Relaxed surfaces of HfRu8Si7 (R-3m)

Miller indices refer to the conventional cell with roughly a = 4.2 Å, c = 41.2 Å. A slab's termination, or an adsorbate's site, needn't be the most stable one. Unless it was free, the lattice is the bulk crystal's, which may come from another functional.

A (1 0 -1 16) slab with O added as an adsorbate (10 Hf, 1 O, 80 Ru and 70 Si atoms), relaxed in r2SCAN with the first 96 atoms held:
161
Lattice="8.3693 0 0 0 23.6428 0 0 0 23.6158" pbc="T T F"
Hf 2.092 14.502 6.061
Hf 6.277 14.502 6.061
Ru 0 16.208 6.242
Ru 4.185 16.208 6.242
Si 2.092 11.566 6.288
Si 6.277 11.566 6.288
Si 2.092 17.634 6.254
Si 6.277 17.634 6.254
Ru 0 19.341 6.308
Ru 4.185 19.341 6.308
Si 2.092 8.753 6.423
Si 6.277 8.753 6.423
Si 2.092 20.815 6.354
Si 6.277 20.815 6.354
Si 2.092 0.096 6.45
Si 6.277 0.096 6.45
Si 2.092 2.914 6.505
Si 6.277 2.914 6.505
Si 2.092 5.817 6.501
Si 6.277 5.817 6.501
Ru 0 12.91 6.497
Ru 4.185 12.91 6.497
Ru 0 22.247 6.517
Ru 4.185 22.247 6.517
Ru 0 1.495 6.64
Ru 4.185 1.495 6.64
Ru 0 4.366 6.63
Ru 4.185 4.366 6.63
Ru 0 7.263 6.58
Ru 4.185 7.263 6.58
Ru 0 10.149 6.561
Ru 4.185 10.149 6.561
Si 0 14.625 8.226
Si 4.185 14.625 8.226
Hf 0 17.652 8.326
Hf 4.185 17.652 8.326
Ru 2.092 19.24 8.329
Ru 6.277 19.24 8.329
Ru 2.092 16.03 8.382
Ru 6.277 16.03 8.382
Si 0 20.695 8.379
Si 4.185 20.695 8.379
Si 0 0.028 8.522
Si 4.185 0.028 8.522
Si 0 5.842 8.535
Si 4.185 5.842 8.535
Si 0 8.747 8.484
Si 4.185 8.747 8.484
Si 0 11.636 8.508
Si 4.185 11.636 8.508
Ru 2.092 13.168 8.5
Ru 6.277 13.168 8.5
Ru 2.092 22.241 8.471
Ru 6.277 22.241 8.471
Si 0 2.944 8.568
Si 4.185 2.944 8.568
Ru 2.092 4.38 8.628
Ru 6.277 4.38 8.628
Ru 2.092 7.307 8.577
Ru 6.277 7.307 8.577
Ru 2.092 10.242 8.563
Ru 6.277 10.242 8.563
Ru 2.092 1.47 8.672
Ru 6.277 1.47 8.672
Si 2.092 14.642 10.449
Si 6.277 14.642 10.449
Si 2.092 17.598 10.444
Si 6.277 17.598 10.444
Si 2.092 11.728 10.52
Si 6.277 11.728 10.52
Ru 0 13.146 10.497
Ru 4.185 13.146 10.497
Ru 0 16.04 10.498
Ru 4.185 16.04 10.498
Ru 0 22.223 10.506
Ru 4.185 22.223 10.506
Ru 0 1.56 10.618
Ru 4.185 1.56 10.618
Ru 0 4.454 10.619
Ru 4.185 4.454 10.619
Si 2.092 5.873 10.595
Si 6.277 5.873 10.595
Ru 0 7.356 10.556
Ru 4.185 7.356 10.556
Si 2.092 8.8 10.558
Si 6.277 8.8 10.558
Ru 0 10.244 10.56
Ru 4.185 10.244 10.56
Ru 0 19.02 10.61
Ru 4.185 19.02 10.61
Hf 2.092 20.621 10.558
Hf 6.277 20.621 10.558
Si 2.092 0.002 10.672
Si 6.277 0.002 10.672
Si 2.092 2.958 10.666
Si 6.277 2.958 10.666
Ru 2.093 16.129 12.441
Ru 6.276 16.129 12.441
Ru 2.096 10.3 12.538
Ru 6.274 10.3 12.538
Ru 2.092 13.222 12.487
Ru 6.277 13.222 12.487
Si 0 14.653 12.547
Si 4.185 14.653 12.547
Ru 2.102 4.431 12.622
Ru 6.267 4.431 12.622
Si 4.185 5.948 12.637
Si 0 5.992 12.569
Ru 2.096 7.369 12.552
Ru 6.273 7.369 12.552
Si 0 8.883 12.625
Si 4.185 8.857 12.626
Si 0 11.766 12.579
Si 4.185 11.761 12.582
Si 0 17.56 12.59
Si 4.185 17.566 12.591
Ru 2.095 18.996 12.64
Ru 6.274 18.996 12.64
Si 0 20.52 12.734
Si 4.185 20.542 12.732
Ru 2.07 1.57 12.764
Ru 6.299 1.57 12.764
Si 0 3.041 12.768
Ru 2.097 21.995 12.779
Ru 6.272 21.995 12.779
Hf 0 23.581 12.798
Hf 4.185 23.603 12.798
Si 4.185 2.969 12.964
Ru 0 7.479 14.525
Ru 4.185 10.34 14.537
Ru 0 10.371 14.537
Ru 0 13.238 14.488
Ru 4.185 13.239 14.486
Ru 0 16.093 14.475
Ru 4.185 16.102 14.475
Ru 0 4.838 14.597
Ru 4.185 7.461 14.559
Si 2.094 11.794 14.623
Si 6.276 11.794 14.623
Si 2.09 14.679 14.613
Si 6.279 14.679 14.613
Ru 0 18.949 14.594
Ru 4.185 18.99 14.598
Ru 4.185 4.655 14.667
Si 2.083 8.866 14.672
Si 6.286 8.866 14.672
Si 2.097 17.493 14.672
Si 6.272 17.493 14.672
Si 2.079 20.402 14.749
Si 6.291 20.402 14.749
Si 2.147 6.04 14.819
Si 6.222 6.04 14.819
Ru 0 21.847 14.786
Ru 4.185 21.891 14.801
Ru 4.185 1.393 14.908
Si 2.123 23.531 14.87
Si 6.246 23.531 14.87
Ru 0 1.066 15.04
Hf 1.951 3.081 15.072
Hf 6.419 3.081 15.072
O 0 3.054 15.924

A (1 0 -1 16) slab with O added as an adsorbate (10 Hf, 1 O, 80 Ru and 70 Si atoms), relaxed in r2SCAN with the first 96 atoms held:
161
Lattice="8.3693 0 0 0 23.6428 0 0 0 23.6158" pbc="T T F"
Hf 2.092 14.502 6.061
Hf 6.277 14.502 6.061
Ru 0 16.208 6.242
Ru 4.185 16.208 6.242
Si 2.092 11.566 6.288
Si 6.277 11.566 6.288
Si 2.092 17.634 6.254
Si 6.277 17.634 6.254
Ru 0 19.341 6.308
Ru 4.185 19.341 6.308
Si 2.092 8.753 6.423
Si 6.277 8.753 6.423
Si 2.092 20.815 6.354
Si 6.277 20.815 6.354
Si 2.092 0.096 6.45
Si 6.277 0.096 6.45
Si 2.092 2.914 6.505
Si 6.277 2.914 6.505
Si 2.092 5.817 6.501
Si 6.277 5.817 6.501
Ru 0 12.91 6.497
Ru 4.185 12.91 6.497
Ru 0 22.247 6.517
Ru 4.185 22.247 6.517
Ru 0 1.495 6.64
Ru 4.185 1.495 6.64
Ru 0 4.366 6.63
Ru 4.185 4.366 6.63
Ru 0 7.263 6.58
Ru 4.185 7.263 6.58
Ru 0 10.149 6.561
Ru 4.185 10.149 6.561
Si 0 14.625 8.226
Si 4.185 14.625 8.226
Hf 0 17.652 8.326
Hf 4.185 17.652 8.326
Ru 2.092 19.24 8.329
Ru 6.277 19.24 8.329
Ru 2.092 16.03 8.382
Ru 6.277 16.03 8.382
Si 0 20.695 8.379
Si 4.185 20.695 8.379
Si 0 0.028 8.522
Si 4.185 0.028 8.522
Si 0 5.842 8.535
Si 4.185 5.842 8.535
Si 0 8.747 8.484
Si 4.185 8.747 8.484
Si 0 11.636 8.508
Si 4.185 11.636 8.508
Ru 2.092 13.168 8.5
Ru 6.277 13.168 8.5
Ru 2.092 22.241 8.471
Ru 6.277 22.241 8.471
Si 0 2.944 8.568
Si 4.185 2.944 8.568
Ru 2.092 4.38 8.628
Ru 6.277 4.38 8.628
Ru 2.092 7.307 8.577
Ru 6.277 7.307 8.577
Ru 2.092 10.242 8.563
Ru 6.277 10.242 8.563
Ru 2.092 1.47 8.672
Ru 6.277 1.47 8.672
Si 2.092 14.642 10.449
Si 6.277 14.642 10.449
Si 2.092 17.598 10.444
Si 6.277 17.598 10.444
Si 2.092 11.728 10.52
Si 6.277 11.728 10.52
Ru 0 13.146 10.497
Ru 4.185 13.146 10.497
Ru 0 16.04 10.498
Ru 4.185 16.04 10.498
Ru 0 22.223 10.506
Ru 4.185 22.223 10.506
Ru 0 1.56 10.618
Ru 4.185 1.56 10.618
Ru 0 4.454 10.619
Ru 4.185 4.454 10.619
Si 2.092 5.873 10.595
Si 6.277 5.873 10.595
Ru 0 7.356 10.556
Ru 4.185 7.356 10.556
Si 2.092 8.8 10.558
Si 6.277 8.8 10.558
Ru 0 10.244 10.56
Ru 4.185 10.244 10.56
Ru 0 19.02 10.61
Ru 4.185 19.02 10.61
Hf 2.092 20.621 10.558
Hf 6.277 20.621 10.558
Si 2.092 0.002 10.672
Si 6.277 0.002 10.672
Si 2.092 2.958 10.666
Si 6.277 2.958 10.666
Ru 2.092 16.128 12.443
Ru 6.277 16.129 12.441
Ru 2.092 10.298 12.539
Ru 6.277 10.293 12.539
Ru 2.092 13.222 12.49
Ru 6.277 13.22 12.489
Si 0.001 14.652 12.548
Si 4.184 14.652 12.548
Ru 2.092 4.44 12.61
Ru 6.277 4.425 12.612
Si 0.004 5.964 12.608
Si 4.181 5.964 12.608
Ru 2.092 7.365 12.553
Ru 6.277 7.356 12.554
Si 0 8.854 12.63
Si 4.185 8.854 12.63
Si 0 11.756 12.581
Si 4.184 11.756 12.581
Si 4.186 17.569 12.592
Si 8.368 17.569 12.592
Ru 2.092 18.997 12.644
Ru 6.277 19.002 12.645
Ru 2.092 1.576 12.731
Ru 6.277 1.561 12.74
Si 0.005 20.541 12.734
Si 4.18 20.541 12.734
Ru 2.092 21.992 12.76
Ru 6.277 21.998 12.815
Hf 0.006 23.591 12.791
Hf 4.178 23.592 12.791
Si 0.003 2.981 12.889
Si 4.182 2.981 12.889
Ru -0.001 10.336 14.538
Ru 4.185 10.336 14.538
Ru 0 13.233 14.488
Ru 4.184 13.233 14.488
Ru -0.001 16.106 14.474
Ru 4.186 16.106 14.474
Ru 4.193 4.691 14.621
Ru 8.361 4.692 14.621
Ru 0.001 7.453 14.557
Ru 4.184 7.453 14.557
Si 2.092 11.78 14.617
Si 6.277 11.778 14.617
Si 2.092 14.682 14.614
Si 6.277 14.68 14.607
Ru 4.185 18.991 14.599
Ru 8.368 18.992 14.6
Si 2.092 8.853 14.688
Si 6.277 8.85 14.693
Si 2.092 17.492 14.672
Si 6.277 17.5 14.667
Si 2.092 6.032 14.803
Si 6.277 6.057 14.835
Si 2.092 20.399 14.761
Si 6.277 20.409 14.764
Ru 0.06 21.908 14.811
Ru 4.125 21.908 14.811
Si 6.277 0.009 14.85
Ru 4.239 1.412 14.868
Ru 8.314 1.411 14.868
Si 2.092 23.474 14.897
Hf 2.092 3.112 15.081
Hf 6.277 3.102 15.061
O 2.091 1.203 15.979

A (1 0 -1 16) slab (10 Hf, 80 Ru and 70 Si atoms), relaxed in r2SCAN with the first 96 atoms held:
160
Lattice="8.3693 0 0 0 23.6428 0 0 0 23.6158" pbc="T T F"
Hf 2.092 14.502 6.061
Hf 6.277 14.502 6.061
Ru 0 16.208 6.242
Ru 4.185 16.208 6.242
Si 2.092 11.566 6.288
Si 6.277 11.566 6.288
Si 2.092 17.634 6.254
Si 6.277 17.634 6.254
Ru 0 19.341 6.308
Ru 4.185 19.341 6.308
Si 2.092 8.753 6.423
Si 6.277 8.753 6.423
Si 2.092 20.815 6.354
Si 6.277 20.815 6.354
Si 2.092 0.096 6.45
Si 6.277 0.096 6.45
Si 2.092 2.914 6.505
Si 6.277 2.914 6.505
Si 2.092 5.817 6.501
Si 6.277 5.817 6.501
Ru 0 12.91 6.497
Ru 4.185 12.91 6.497
Ru 0 22.247 6.517
Ru 4.185 22.247 6.517
Ru 0 1.495 6.64
Ru 4.185 1.495 6.64
Ru 0 4.366 6.63
Ru 4.185 4.366 6.63
Ru 0 7.263 6.58
Ru 4.185 7.263 6.58
Ru 0 10.149 6.561
Ru 4.185 10.149 6.561
Si 0 14.625 8.226
Si 4.185 14.625 8.226
Hf 0 17.652 8.326
Hf 4.185 17.652 8.326
Ru 2.092 19.24 8.329
Ru 6.277 19.24 8.329
Ru 2.092 16.03 8.382
Ru 6.277 16.03 8.382
Si 0 20.695 8.379
Si 4.185 20.695 8.379
Si 0 0.028 8.522
Si 4.185 0.028 8.522
Si 0 5.842 8.535
Si 4.185 5.842 8.535
Si 0 8.747 8.484
Si 4.185 8.747 8.484
Si 0 11.636 8.508
Si 4.185 11.636 8.508
Ru 2.092 13.168 8.5
Ru 6.277 13.168 8.5
Ru 2.092 22.241 8.471
Ru 6.277 22.241 8.471
Si 0 2.944 8.568
Si 4.185 2.944 8.568
Ru 2.092 4.38 8.628
Ru 6.277 4.38 8.628
Ru 2.092 7.307 8.577
Ru 6.277 7.307 8.577
Ru 2.092 10.242 8.563
Ru 6.277 10.242 8.563
Ru 2.092 1.47 8.672
Ru 6.277 1.47 8.672
Si 2.092 14.642 10.449
Si 6.277 14.642 10.449
Si 2.092 17.598 10.444
Si 6.277 17.598 10.444
Si 2.092 11.728 10.52
Si 6.277 11.728 10.52
Ru 0 13.146 10.497
Ru 4.185 13.146 10.497
Ru 0 16.04 10.498
Ru 4.185 16.04 10.498
Ru 0 22.223 10.506
Ru 4.185 22.223 10.506
Ru 0 1.56 10.618
Ru 4.185 1.56 10.618
Ru 0 4.454 10.619
Ru 4.185 4.454 10.619
Si 2.092 5.873 10.595
Si 6.277 5.873 10.595
Ru 0 7.356 10.556
Ru 4.185 7.356 10.556
Si 2.092 8.8 10.558
Si 6.277 8.8 10.558
Ru 0 10.244 10.56
Ru 4.185 10.244 10.56
Ru 0 19.02 10.61
Ru 4.185 19.02 10.61
Hf 2.092 20.621 10.558
Hf 6.277 20.621 10.558
Si 2.092 0.002 10.672
Si 6.277 0.002 10.672
Si 2.092 2.958 10.666
Si 6.277 2.958 10.666
Ru 2.092 16.132 12.444
Ru 6.277 16.132 12.444
Ru 2.092 10.295 12.54
Ru 6.277 10.295 12.54
Ru 2.093 13.223 12.49
Ru 6.277 13.223 12.49
Si 0 14.652 12.548
Ru 2.092 4.43 12.618
Ru 6.277 4.43 12.618
Si 0 5.969 12.607
Si 4.185 5.968 12.605
Ru 2.093 7.358 12.554
Ru 6.277 7.358 12.554
Si 0 8.853 12.63
Si 4.185 8.853 12.633
Si 0 11.756 12.581
Si 4.185 11.757 12.581
Si 4.185 14.653 12.551
Si 0 17.569 12.594
Si 4.185 17.569 12.594
Ru 2.092 19.002 12.645
Ru 6.277 19.002 12.645
Ru 2.092 1.568 12.737
Ru 6.277 1.568 12.737
Si 0 20.545 12.739
Si 4.185 20.545 12.739
Ru 2.093 22.002 12.788
Ru 6.277 22.002 12.788
Hf 0 23.59 12.791
Hf 4.185 23.59 12.79
Si 0 2.972 12.896
Si 4.185 2.977 12.885
Ru 0 10.332 14.538
Ru 4.185 10.335 14.537
Ru 0 13.231 14.488
Ru 4.185 13.23 14.489
Ru 0 16.103 14.476
Ru 4.185 16.105 14.478
Ru 0 4.692 14.619
Ru 4.185 4.692 14.619
Ru 4.185 7.449 14.558
Ru 0 7.45 14.557
Si 2.092 11.781 14.618
Si 6.278 11.781 14.618
Si 2.093 14.681 14.61
Si 6.276 14.681 14.61
Ru 0 18.992 14.599
Ru 4.185 18.992 14.598
Si 2.094 8.852 14.692
Si 6.275 8.852 14.692
Si 2.093 17.505 14.67
Si 6.277 17.505 14.67
Si 2.09 6.042 14.827
Si 6.279 6.042 14.827
Si 2.093 20.418 14.763
Si 6.277 20.418 14.763
Ru 0 21.902 14.811
Ru 4.185 21.902 14.811
Ru 0 1.388 14.879
Ru 4.185 1.392 14.879
Si 2.091 23.596 14.858
Si 6.278 23.596 14.858
Hf 2.091 3.104 15.053
Hf 6.279 3.104 15.053
